Relaxed surfaces of SiO4Na4 (P-421c)

Miller indices refer to the conventional cell with roughly a = 6.5 Å, c = 5.5 Å. A slab's termination, or an adsorbate's site, needn't be the most stable one. Unless it was free, the lattice is the bulk crystal's, which may come from another functional.

A (110) slab (24 Na, 24 O and 6 Si atoms), relaxed in r2SCAN:
54
Lattice="5.5014 0 0 0 8.9464 0 0 0 27.181" pbc="T T F"
Na 5.185 1.319 7.626
Na 2.434 3.154 7.626
O 1.23 4.982 8.139
O 3.981 8.438 8.139
Na 3.088 6.292 8.236
Na 0.337 7.128 8.236
O 1.813 1.137 8.439
O 4.564 3.336 8.439
Si 2.823 0.06 9.163
Si 0.072 4.413 9.163
O 4.681 5.693 9.731
O 1.93 7.727 9.731
Na 0.364 1.518 10.229
Na 3.115 2.955 10.229
O 3.581 0.757 10.459
O 0.83 3.716 10.459
Na 2.404 5.468 10.763
Na 5.154 7.952 10.763
Na 5.201 5.416 11.939
Na 2.451 8.003 11.939
O 0.83 0.577 12.361
O 3.581 3.896 12.361
Na 2.854 1.711 12.625
Na 0.103 2.762 12.625
O 1.726 5.71 12.998
O 4.477 7.71 12.998
Si 5.396 0 13.59
Si 2.645 4.473 13.59
O 4.477 1.236 14.183
O 1.726 3.237 14.183
Na 0.103 6.184 14.556
Na 2.854 7.235 14.556
O 3.581 5.051 14.82
O 0.83 8.369 14.82
Na 2.451 0.943 15.242
Na 5.201 3.53 15.242
Na 5.154 0.995 16.418
Na 2.404 3.478 16.418
O 0.83 5.231 16.722
O 3.581 8.189 16.722
Na 3.115 5.991 16.952
Na 0.364 7.429 16.952
O 1.93 1.219 17.45
O 4.681 3.254 17.45
Si 0.072 4.533 18.018
Si 2.823 8.886 18.018
O 4.564 5.611 18.742
O 1.813 7.809 18.742
Na 0.337 1.819 18.945
Na 3.088 2.655 18.945
O 3.981 0.509 19.042
O 1.23 3.964 19.042
Na 2.434 5.792 19.555
Na 5.185 7.627 19.555
